Relaxed point defects in Lu2ZrO5 (Cmcm)

Each is one defect in a periodic cell, named by the atoms that it adds and removes. Nearby atoms may have rearranged, and its site needn't be the most stable one. Unless it was free, the lattice is the bulk crystal's, which may come from another functional.

Zr in place of one O atom (Lu20O49Zr11, charge +4), loosely relaxed in r2SCAN:
80
Lattice="0 0 -10.7724 0 10.9372 0 10.1484 5.4686 0" pbc="T T T"
Lu 2.022 6.989 -10.065
Lu 6.093 6.962 -10.073
Lu 4.055 12.429 -10.073
Lu 8.124 12.457 -10.067
Lu 0 1.422 -9.926
O 1.98 2.259 -9.924
O 4.057 7.681 -9.901
O 8.167 7.728 -9.923
O 6.09 13.151 -9.902
O 10.147 13.195 -9.925
O 2.096 4.941 -9.519
O 6.121 4.908 -9.494
O 0.002 10.347 -9.474
O 4.029 10.376 -9.493
O 8.055 10.41 -9.518
O 0.001 2.803 -8.081
O 4.035 2.769 -8.088
Zr 2.049 3.517 -8.077
Zr 6.081 3.46 -8.087
O 2.016 8.153 -8.081
O 6.114 8.239 -8.088
Zr 0 8.872 -8.081
Zr 4.067 8.928 -8.086
Zr 8.099 8.986 -8.077
O 8.132 13.621 -8.082
O 6.116 4.907 -6.683
O 0.001 10.343 -6.686
O 4.033 10.376 -6.683
O 2.091 4.93 -6.631
O 8.059 10.399 -6.631
O 1.987 2.25 -6.253
O 4.057 7.679 -6.271
O 8.164 7.72 -6.252
O 6.092 13.148 -6.271
Lu 0.002 1.429 -6.224
O 0 7.719 -6.248
Lu 2.021 6.979 -6.1
Lu 6.096 6.962 -6.104
Lu 4.055 12.43 -6.105
Lu 8.128 12.447 -6.103
Lu 2.051 3.862 -4.739
Lu 6.05 3.93 -4.73
Lu 8.099 9.332 -4.739
Lu 0 9.406 -4.715
Lu 4.098 9.398 -4.731
O 4.044 3.211 -4.5
O 2.038 8.654 -4.476
O 6.105 8.682 -4.5
O 8.111 14.122 -4.477
O 0 0.605 -4.196
O 6.063 5.975 -4.137
O 4.083 11.442 -4.137
O 1.603 5.925 -3.985
O 8.553 11.396 -3.983
Zr 0.001 1.91 -2.704
O 2.015 2.605 -2.725
Zr 6.122 7.383 -2.708
Zr 2.128 7.585 -2.7
O 0 8.033 -2.695
O 4.091 8.114 -2.708
O 8.134 8.077 -2.727
Zr 4.028 12.85 -2.708
Zr 8.018 13.057 -2.698
O 6.056 13.582 -2.707
Zr 0.002 5.371 -2.639
O 1.661 5.957 -1.382
O 8.488 11.427 -1.384
O 0 3.71 -1.334
O 6.062 5.977 -1.271
O 4.083 11.443 -1.271
O 10.147 6.092 -1.175
O 4.062 3.201 -0.913
O 2.038 8.669 -0.933
O 6.087 8.67 -0.913
O 8.11 14.141 -0.932
Lu 6.055 3.934 -0.676
Lu 0.001 9.408 -0.685
Lu 4.093 9.401 -0.675
Lu 2.097 3.881 -0.637
Lu 8.052 9.352 -0.636

Zr in place of one O atom (Lu20O49Zr11, charge +6), loosely relaxed in r2SCAN:
80
Lattice="0 0 -10.7724 0 10.9372 0 10.1484 5.4686 0" pbc="T T T"
Lu 6.119 6.964 -10.076
Lu 4.031 12.433 -10.075
Lu 2.061 6.995 -10.038
Lu 8.092 12.463 -10.038
Lu 0.002 1.375 -9.874
O 1.95 2.266 -9.941
O 0.002 7.69 -9.929
O 4.089 7.7 -9.912
O 8.2 7.734 -9.943
O 6.062 13.168 -9.912
O 2.074 4.941 -9.515
O 6.084 4.916 -9.5
O -0.001 10.302 -9.464
O 4.069 10.385 -9.5
O 8.075 10.407 -9.517
O 0 2.766 -8.069
O 4.004 2.769 -8.082
Zr 2.035 3.525 -8.078
Zr 6.067 3.468 -8.094
O 2.027 8.143 -8.076
O 6.144 8.235 -8.084
Zr 0 8.831 -8.084
Zr 4.084 8.937 -8.095
Zr 8.111 8.993 -8.079
O 8.123 13.61 -8.074
O 6.152 4.915 -6.693
O 0.001 10.297 -6.677
O 3.998 10.383 -6.694
O 2.105 4.945 -6.636
O 8.044 10.411 -6.637
Lu 0.001 1.364 -6.263
O 4.058 7.688 -6.272
O 6.088 13.156 -6.271
O 1.944 2.284 -6.186
O 8.204 7.752 -6.187
O 10.145 13.171 -6.237
Lu 2.024 6.989 -6.11
Lu 6.096 6.965 -6.131
Lu 4.052 12.431 -6.131
Lu 8.119 12.452 -6.108
Lu 4.054 9.418 -4.75
Lu 2.197 3.896 -4.748
Lu 6.094 3.947 -4.749
Lu 7.949 9.366 -4.749
Lu 10.146 14.844 -4.722
O 4.097 3.245 -4.516
O 6.05 8.713 -4.516
O 2.02 8.627 -4.434
O 8.127 14.094 -4.434
O 0 0.611 -4.21
O 6.072 5.992 -4.158
O 4.073 11.462 -4.156
O 1.539 5.864 -3.939
O 8.608 11.333 -3.939
O 1.92 2.632 -2.868
O 8.229 8.099 -2.87
Zr 6.149 7.368 -2.717
Zr 2.214 7.58 -2.674
O 4.144 8.096 -2.71
Zr 3.999 12.838 -2.716
Zr 7.933 13.047 -2.674
O 6.004 13.56 -2.71
Zr 0.001 1.792 -2.635
O -0.001 7.859 -2.603
Zr -0.001 5.617 -2.487
O 0.003 3.785 -1.502
O 1.716 5.997 -1.323
O 6.12 5.986 -1.283
O 4.024 11.456 -1.282
O 8.432 11.466 -1.323
O 0 0.571 -1.151
O 4.011 3.216 -0.953
O 2.069 8.69 -0.96
O 6.14 8.682 -0.954
O 8.083 14.159 -0.96
Lu 6.018 3.943 -0.675
Lu 0.001 9.345 -0.66
Lu 4.134 9.415 -0.675
Lu 2.069 3.898 -0.627
Lu 8.083 9.367 -0.633

Zr in place of one O atom (Lu20O49Zr11, charge -2), loosely relaxed in r2SCAN:
80
Lattice="0 0 -10.7724 0 10.9372 0 10.1484 5.4686 0" pbc="T T T"
Lu 0 1.574 -10.075
Lu 6.076 6.928 -10.096
Lu 2.009 6.968 -10.108
Lu 4.075 12.394 -10.095
Lu 8.139 12.435 -10.108
O 2.051 2.213 -9.881
O 4.048 7.638 -9.898
O 8.098 7.682 -9.881
O 6.1 13.106 -9.897
O -0.001 7.707 -9.843
O 2.117 4.913 -9.507
O 6.106 4.873 -9.509
O 4.046 10.34 -9.51
O 8.03 10.381 -9.507
O 0.006 10.483 -9.424
O 4.085 2.734 -8.093
O 0 2.863 -8.113
Zr 6.107 3.438 -8.088
Zr 2.068 3.477 -8.082
O 2.033 8.222 -8.09
O 6.064 8.203 -8.092
Zr 4.04 8.907 -8.088
Zr 8.08 8.946 -8.081
O 8.114 13.69 -8.091
Zr 10.146 14.4 -8.087
O 2.085 4.895 -6.657
O 6.095 4.874 -6.677
O 4.053 10.342 -6.677
O 8.066 10.365 -6.658
O 10.135 15.886 -6.733
O 0 7.68 -6.36
O 2.038 2.186 -6.338
O 4.047 7.633 -6.281
O 8.111 7.655 -6.339
O 6.102 13.103 -6.281
Lu 0 1.528 -6.17
Lu 6.087 6.933 -6.089
Lu 4.064 12.401 -6.087
Lu 2.001 6.939 -6.036
Lu 8.148 12.409 -6.034
Lu 10.146 14.964 -4.777
Lu 1.967 3.87 -4.681
Lu 6.078 3.858 -4.681
Lu 4.072 9.325 -4.681
Lu 8.183 9.338 -4.68
O 2.002 8.687 -4.589
O 8.145 14.153 -4.588
O 4.035 3.148 -4.533
O 6.116 8.618 -4.536
O 0.007 0.619 -4.207
O 1.803 5.912 -4.085
O 6.037 5.921 -4.133
O 4.116 11.388 -4.132
O 8.34 11.38 -4.083
Zr 0.002 2.042 -2.742
O 2.079 2.547 -2.707
Zr 6.045 7.377 -2.719
Zr 1.682 7.627 -2.719
O 8.073 8.023 -2.709
O 4.107 8.162 -2.717
Zr 4.104 12.845 -2.717
Zr 8.464 13.091 -2.717
O 6.049 13.628 -2.715
O 10.146 14.449 -2.681
Zr 0.002 5.476 -2.59
O 1.815 5.937 -1.287
O 6.034 5.928 -1.283
O 4.113 11.394 -1.283
O 8.337 11.404 -1.288
O 10.139 6.105 -1.229
O 4.082 3.146 -0.884
O 0.002 3.353 -0.899
O 6.07 8.616 -0.886
O 1.989 8.69 -0.808
O 8.157 14.154 -0.807
Lu 2.084 3.892 -0.702
Lu 6.109 3.866 -0.74
Lu 4.039 9.332 -0.741
Lu 8.068 9.36 -0.7
Lu 10.147 14.996 -0.608

Zr in place of one O atom (Lu20O49Zr11, charge -4), loosely relaxed in r2SCAN:
80
Lattice="0 0 -10.7724 0 10.9372 0 10.1484 5.4686 0" pbc="T T T"
Lu 0 1.542 -10.068
Lu 2.01 6.973 -10.13
Lu 6.103 6.96 -10.053
Lu 4.047 12.428 -10.054
Lu 8.141 12.438 -10.128
O 2.038 2.246 -9.866
O 4.049 7.65 -9.917
O 8.111 7.713 -9.865
O 6.1 13.116 -9.913
O 0.001 7.695 -9.846
O 2.076 4.934 -9.51
O 6.099 4.887 -9.502
O 4.053 10.355 -9.505
O 8.064 10.399 -9.51
O 0 10.443 -9.44
O 0.002 2.624 -8.159
O 4.109 2.71 -8.083
Zr 6.089 3.438 -8.077
O 2.04 8.2 -8.107
O 6.036 8.172 -8.084
Zr 0 8.91 -8.091
Zr 4.062 8.909 -8.079
O 8.112 13.669 -8.107
Zr 1.925 3.606 -7.996
Zr 8.224 9.079 -7.993
O 0.001 10.431 -6.756
O 6.176 4.891 -6.679
O 3.972 10.361 -6.68
O 2.655 4.89 -6.603
O 7.478 10.353 -6.601
O 0.002 7.709 -6.361
O 2.024 2.216 -6.306
O 4.042 7.659 -6.268
O 8.123 7.681 -6.309
O 6.109 13.124 -6.27
Lu 0 1.531 -6.179
Lu 2.001 6.871 -6.08
Lu 6.089 6.959 -6.106
Lu 8.151 12.33 -6.084
Lu 4.061 12.428 -6.107
Lu 10.147 14.924 -4.816
Lu 1.982 3.877 -4.695
Lu 6.094 3.856 -4.692
Lu 4.059 9.326 -4.691
Lu 8.168 9.344 -4.695
O 2.005 8.665 -4.619
O 8.144 14.128 -4.623
O 4.047 3.136 -4.513
O 6.105 8.603 -4.511
O 0.001 0.623 -4.209
O 1.79 5.901 -4.103
O 6.031 5.922 -4.126
O 4.118 11.392 -4.127
O 8.359 11.367 -4.103
Zr 0 1.978 -2.723
O 2.071 2.533 -2.702
Zr 6.041 7.382 -2.714
Zr 1.639 7.632 -2.731
O 8.08 8.001 -2.702
O 4.113 8.185 -2.709
Zr 4.106 12.853 -2.715
Zr 8.506 13.096 -2.73
O 6.042 13.651 -2.706
O 10.143 14.539 -2.715
Zr 0.002 5.507 -2.645
O 1.826 5.917 -1.308
O 6.047 5.943 -1.268
O 4.1 11.412 -1.269
O 8.323 11.383 -1.308
O 10.146 6.058 -1.229
O 4.073 3.165 -0.88
O 0.001 3.305 -0.903
O 6.079 8.634 -0.883
O 2.001 8.699 -0.82
O 8.146 14.16 -0.817
Lu 2.066 3.882 -0.683
Lu 6.104 3.878 -0.732
Lu 4.045 9.347 -0.735
Lu 8.084 9.349 -0.682
Lu 10.147 14.945 -0.62

Zr in place of one O atom (Lu20O49Zr11, charge +3, atomic moments summing to 0.8 μB), relaxed in r2SCAN:
80
Lattice="0 0 -10.7724 0 10.9372 0 10.1484 5.4686 0" pbc="T T T"
Lu 2.029 6.976 -10.075
Lu 6.097 6.966 -10.08
Lu 4.051 12.435 -10.08
Lu 8.12 12.446 -10.076
Lu 0.001 1.431 -9.941
O 1.985 2.254 -9.922
O 0 7.716 -9.921
O 4.058 7.684 -9.902
O 8.162 7.721 -9.919
O 6.09 13.152 -9.903
O 2.073 4.933 -9.514
O 6.123 4.91 -9.496
O 0.004 10.35 -9.471
O 4.029 10.38 -9.495
O 8.077 10.402 -9.513
O 0.001 2.791 -8.079
O 4.042 2.77 -8.089
Zr 2.046 3.511 -8.078
Zr 6.089 3.464 -8.088
O 2.017 8.164 -8.083
O 6.106 8.24 -8.09
Zr 0.001 8.873 -8.078
Zr 4.06 8.933 -8.087
Zr 8.102 8.979 -8.078
O 8.132 13.633 -8.083
O 6.121 4.913 -6.686
O 0.001 10.348 -6.681
O 4.028 10.382 -6.685
O 2.084 4.925 -6.639
O 8.064 10.393 -6.639
O 1.99 2.249 -6.253
O 0.001 7.71 -6.251
O 4.057 7.684 -6.271
O 8.159 7.716 -6.254
O 6.093 13.153 -6.271
Lu 0.001 1.441 -6.197
Lu 2.027 6.968 -6.088
Lu 6.098 6.97 -6.102
Lu 4.052 12.439 -6.101
Lu 8.124 12.437 -6.088
Lu 2.045 3.883 -4.71
Lu 6.051 3.932 -4.728
Lu 8.103 9.349 -4.712
Lu 0.001 9.41 -4.724
Lu 4.099 9.401 -4.728
O 4.045 3.209 -4.5
O 2.036 8.68 -4.464
O 6.104 8.677 -4.5
O 8.115 14.147 -4.465
O 0 0.589 -4.178
O 6.042 5.973 -4.14
O 4.106 11.441 -4.139
O 1.698 5.951 -4.044
O 8.451 11.415 -4.046
Zr 0 1.917 -2.682
O 2.022 2.561 -2.732
Zr 6.119 7.381 -2.71
Zr 2.133 7.564 -2.702
O 0.002 7.938 -2.691
O 8.126 8.029 -2.733
O 4.099 8.128 -2.707
Zr 4.03 12.85 -2.71
Zr 8.019 13.03 -2.701
O 6.051 13.595 -2.708
Zr 10.146 10.956 -2.65
O 1.761 5.964 -1.342
O 6.047 5.971 -1.273
O 10.146 9.137 -1.294
O 4.098 11.44 -1.273
O 8.38 11.429 -1.34
O 10.145 6.069 -1.176
O 4.057 3.195 -0.914
O 2.036 8.688 -0.942
O 6.091 8.66 -0.913
O 8.115 14.157 -0.942
Lu 2.075 3.898 -0.671
Lu 6.053 3.932 -0.682
Lu 0.001 9.407 -0.668
Lu 4.096 9.401 -0.68
Lu 8.071 9.364 -0.667

Zr in place of one O atom (Lu20O49Zr11, charge +1, atomic moments summing to 0.8 μB), loosely relaxed in r2SCAN:
80
Lattice="0 0 -10.7724 0 10.9372 0 10.1484 5.4686 0" pbc="T T T"
Lu 0 1.393 -10.113
Lu 2.098 6.997 -10.113
Lu 6.102 6.989 -10.074
Lu 4.044 12.459 -10.071
Lu 8.051 12.466 -10.111
O 1.98 2.224 -9.892
O 4.093 7.714 -9.895
O 8.166 7.694 -9.893
O 6.055 13.179 -9.893
O 0.001 7.48 -9.793
O 6.039 4.934 -9.508
O 1.694 4.959 -9.452
O 0.001 10.262 -9.546
O 4.109 10.403 -9.506
O 8.46 10.425 -9.451
O 4.054 2.745 -8.081
Zr 1.881 3.291 -8.081
Zr 6.046 3.5 -8.08
O 6.092 8.201 -8.08
O 2.071 8.272 -8.08
Zr 8.263 8.757 -8.081
Zr 0 8.89 -8.08
Zr 4.104 8.968 -8.08
Zr 10.145 10.969 -8.079
O 8.079 13.75 -8.08
O 6.04 4.934 -6.653
O 1.696 4.959 -6.709
O 4.109 10.403 -6.654
O 8.46 10.426 -6.709
O 0.002 10.261 -6.614
O 0.001 7.478 -6.369
O 1.981 2.224 -6.269
O 4.093 7.714 -6.265
O 8.166 7.694 -6.268
O 6.055 13.179 -6.268
Lu 6.102 6.989 -6.087
Lu 4.044 12.459 -6.09
Lu 0 1.393 -6.048
Lu 2.098 6.997 -6.047
Lu 8.051 12.466 -6.049
Lu 1.991 3.913 -4.698
Lu 6.061 3.94 -4.687
Lu 4.087 9.409 -4.686
Lu 8.16 9.38 -4.696
Lu -0.001 9.336 -4.648
O 0.002 3.13 -4.476
O 4.028 3.224 -4.508
O 2.04 8.65 -4.495
O 6.122 8.694 -4.507
O 8.109 14.116 -4.497
O 0.001 0.428 -4.083
O 2.113 5.958 -4.116
O 6.12 5.994 -4.108
O 8.034 11.426 -4.118
O 4.026 11.464 -4.11
Zr 0.003 1.917 -2.694
O 2.012 2.674 -2.694
Zr 2.073 7.394 -2.694
Zr 6.113 7.431 -2.694
O 4.082 8.136 -2.694
O 8.139 8.143 -2.694
Zr 4.038 12.898 -2.694
Zr 8.076 12.861 -2.694
O 10.147 13.505 -2.694
O 6.068 13.604 -2.694
O 0.002 0.428 -1.306
O 2.114 5.958 -1.272
O 6.122 5.994 -1.28
O 8.034 11.426 -1.27
O 4.027 11.464 -1.278
O 0.002 3.132 -0.913
O 4.028 3.225 -0.881
O 2.04 8.65 -0.892
O 6.122 8.694 -0.882
O 8.108 14.116 -0.891
Lu 1.991 3.913 -0.691
Lu 6.061 3.94 -0.702
Lu -0.001 9.335 -0.738
Lu 4.087 9.409 -0.702
Lu 8.16 9.38 -0.693

Zr in place of one O atom (Lu20O49Zr11, charge +5, atomic moments summing to 0.4 μB), loosely relaxed in r2SCAN:
80
Lattice="0 0 -10.7724 0 10.9372 0 10.1484 5.4686 0" pbc="T T T"
Lu 2.037 6.99 -10.056
Lu 6.105 6.967 -10.073
Lu 4.044 12.433 -10.072
Lu 8.111 12.459 -10.055
Lu 0 1.399 -9.898
O 1.964 2.262 -9.934
O 0 7.709 -9.929
O 4.068 7.691 -9.907
O 8.184 7.731 -9.934
O 6.08 13.16 -9.907
O 2.082 4.94 -9.517
O 6.108 4.914 -9.496
O 0.001 10.323 -9.476
O 4.043 10.381 -9.496
O 8.068 10.408 -9.519
O 0.001 2.782 -8.077
O 4.023 2.773 -8.087
Zr 2.044 3.52 -8.077
Zr 6.078 3.466 -8.089
O 2.019 8.144 -8.078
O 6.126 8.242 -8.087
Zr 0.001 8.851 -8.083
Zr 4.071 8.934 -8.089
Zr 8.105 8.989 -8.078
O 8.13 13.614 -8.078
O 6.131 4.913 -6.686
O 0.001 10.323 -6.681
O 4.019 10.38 -6.685
O 2.091 4.934 -6.629
O 8.059 10.402 -6.631
O 4.058 7.686 -6.268
O 6.091 13.155 -6.269
Lu 0 1.401 -6.242
O 1.968 2.262 -6.225
O 0 7.712 -6.241
O 8.181 7.73 -6.226
Lu 2.025 6.982 -6.1
Lu 6.096 6.967 -6.119
Lu 4.053 12.433 -6.119
Lu 8.124 12.449 -6.102
Lu 2.101 3.871 -4.738
Lu 6.061 3.942 -4.737
Lu 8.047 9.338 -4.74
Lu 4.086 9.409 -4.735
Lu 10.147 14.857 -4.719
O 4.054 3.233 -4.51
O 6.094 8.702 -4.51
O 2.03 8.651 -4.449
O 8.117 14.118 -4.45
O -0.001 0.61 -4.2
O 6.063 5.987 -4.148
O 4.085 11.455 -4.147
O 1.598 5.904 -3.969
O 8.552 11.372 -3.969
O 1.976 2.615 -2.777
O 8.174 8.084 -2.779
Zr 0.001 1.858 -2.665
Zr 6.136 7.377 -2.711
Zr 2.181 7.579 -2.691
O 0 7.872 -2.657
O 4.124 8.111 -2.71
Zr 4.014 12.846 -2.71
Zr 7.967 13.048 -2.691
O 6.025 13.579 -2.71
Zr 0 5.499 -2.582
O 0.001 3.757 -1.419
O 1.683 5.975 -1.358
O 8.465 11.443 -1.357
O 6.09 5.983 -1.275
O 4.057 11.451 -1.275
O 0 0.602 -1.17
O 2.049 8.681 -0.954
O 8.1 14.149 -0.955
O 4.039 3.209 -0.927
O 6.11 8.677 -0.928
Lu 6.039 3.94 -0.675
Lu -0.001 9.371 -0.673
Lu 4.109 9.408 -0.674
Lu 2.082 3.89 -0.635
Lu 8.066 9.357 -0.637

Zr in place of one O atom (Lu20O49Zr11, charge -1, atomic moments summing to 0.6 μB), loosely relaxed in r2SCAN:
80
Lattice="0 0 -10.7724 0 10.9372 0 10.1484 5.4686 0" pbc="T T T"
Lu -0.001 1.583 -10.08
Lu 6.071 6.929 -10.09
Lu 2.004 6.966 -10.096
Lu 4.079 12.394 -10.091
Lu 8.145 12.434 -10.096
O 2.053 2.22 -9.883
O 4.04 7.642 -9.896
O 0 7.728 -9.867
O 8.096 7.69 -9.883
O 6.108 13.11 -9.896
O 2.114 4.916 -9.506
O 6.112 4.873 -9.506
O 4.037 10.341 -9.506
O 8.029 10.385 -9.506
O 10.147 15.95 -9.445
O 4.085 2.736 -8.088
O 0 2.864 -8.106
Zr 6.106 3.441 -8.086
Zr 2.071 3.483 -8.081
O 2.024 8.214 -8.089
O 6.064 8.205 -8.088
Zr 0 8.943 -8.098
Zr 4.041 8.91 -8.085
Zr 8.077 8.952 -8.08
O 8.125 13.682 -8.091
O 2.107 4.903 -6.654
O 6.116 4.877 -6.675
O 4.037 10.345 -6.675
O 0 10.43 -6.736
O 8.047 10.372 -6.654
O 2.038 2.208 -6.312
O 4.042 7.639 -6.277
O 0.001 7.71 -6.334
O 8.112 7.676 -6.314
O 6.107 13.108 -6.278
Lu 0.001 1.537 -6.174
Lu 1.997 6.949 -6.061
Lu 6.084 6.937 -6.087
Lu 4.067 12.404 -6.086
Lu 8.153 12.419 -6.062
Lu 0.001 9.533 -4.779
Lu 2.003 3.878 -4.682
Lu 6.089 3.861 -4.688
Lu 4.062 9.329 -4.685
Lu 8.147 9.346 -4.681
O 1.992 8.678 -4.565
O 8.158 14.146 -4.567
O 4.056 3.159 -4.517
O 6.095 8.626 -4.52
O -0.001 0.628 -4.199
O 1.719 5.937 -4.093
O 6.025 5.919 -4.135
O 4.122 11.388 -4.135
O 8.42 11.406 -4.091
Zr -0.001 2.083 -2.751
O 2.098 2.524 -2.713
Zr 6.037 7.36 -2.714
Zr 1.753 7.606 -2.708
O 8.05 7.999 -2.713
O 4.06 8.121 -2.711
Zr 4.109 12.83 -2.713
Zr 8.388 13.072 -2.709
O 6.097 13.582 -2.711
O 10.144 14.267 -2.704
Zr 0.006 5.407 -2.591
O 1.791 5.941 -1.289
O 6.024 5.923 -1.277
O 4.122 11.39 -1.277
O 8.369 11.409 -1.291
O 10.144 6.118 -1.236
O 4.095 3.146 -0.896
O 0 3.401 -0.91
O 6.056 8.613 -0.893
O 1.982 8.684 -0.842
O 8.163 14.148 -0.841
Lu 2.097 3.886 -0.698
Lu 6.108 3.869 -0.726
Lu 4.04 9.335 -0.727
Lu 8.053 9.355 -0.697
Lu 10.146 15.02 -0.638

Zr in place of one O atom (Lu20O49Zr11, charge -3, atomic moments summing to 0.6 μB), loosely relaxed in r2SCAN:
80
Lattice="0 0 -10.7724 0 10.9372 0 10.1484 5.4686 0" pbc="T T T"
Lu 0.001 1.564 -10.073
Lu 6.071 6.927 -10.09
Lu 2.001 6.955 -10.138
Lu 4.079 12.392 -10.091
Lu 8.146 12.425 -10.136
O 2.058 2.196 -9.862
O 4.043 7.633 -9.896
O 8.092 7.665 -9.862
O 6.104 13.101 -9.894
O -0.001 7.667 -9.81
O 2.128 4.905 -9.512
O 6.098 4.872 -9.503
O 4.054 10.338 -9.505
O 8.021 10.373 -9.512
O 0.006 10.462 -9.433
O 4.092 2.731 -8.089
O 0.001 2.885 -8.107
Zr 6.116 3.433 -8.087
Zr 2.07 3.478 -8.082
O 2.038 8.225 -8.093
O 6.057 8.2 -8.088
Zr 4.032 8.901 -8.088
Zr 8.079 8.947 -8.081
O 8.111 13.694 -8.093
Zr 10.147 14.395 -8.098
O 10.134 15.895 -6.756
O 2.111 4.893 -6.654
O 6.099 4.875 -6.677
O 4.049 10.343 -6.678
O 8.042 10.362 -6.654
O 0.001 7.665 -6.375
O 2.043 2.181 -6.344
O 4.047 7.631 -6.279
O 8.107 7.649 -6.344
O 6.103 13.099 -6.281
Lu 0.001 1.537 -6.172
Lu 6.086 6.935 -6.086
Lu 4.065 12.402 -6.086
Lu 1.997 6.942 -6.027
Lu 8.154 12.411 -6.027
Lu 10.146 14.972 -4.798
Lu 1.961 3.87 -4.665
Lu 6.083 3.856 -4.678
Lu 4.065 9.324 -4.677
Lu 8.191 9.337 -4.664
O 2.002 8.697 -4.604
O 8.144 14.162 -4.603
O 4.035 3.143 -4.539
O 6.116 8.615 -4.538
O 0.011 0.628 -4.232
O 1.789 5.918 -4.095
O 6.015 5.92 -4.132
O 4.135 11.388 -4.132
O 8.359 11.387 -4.095
Zr 0.001 2.062 -2.755
O 2.104 2.523 -2.703
Zr 6.034 7.376 -2.714
Zr 1.621 7.651 -2.702
O 8.046 7.988 -2.704
O 4.115 8.194 -2.713
Zr 4.114 12.846 -2.714
Zr 8.524 13.113 -2.7
O 6.038 13.662 -2.71
O 10.144 14.578 -2.716
Zr 0.001 5.497 -2.624
O 1.851 5.915 -1.305
O 6.009 5.926 -1.277
O 4.134 11.393 -1.279
O 8.297 11.384 -1.305
O 10.142 6.113 -1.214
O 4.079 3.136 -0.87
O 6.072 8.606 -0.872
O 0.002 3.322 -0.808
O 1.999 8.704 -0.796
O 8.146 14.17 -0.793
Lu 2.072 3.878 -0.715
Lu 6.104 3.867 -0.738
Lu 4.043 9.332 -0.74
Lu 8.079 9.347 -0.715
Lu 10.146 14.981 -0.628
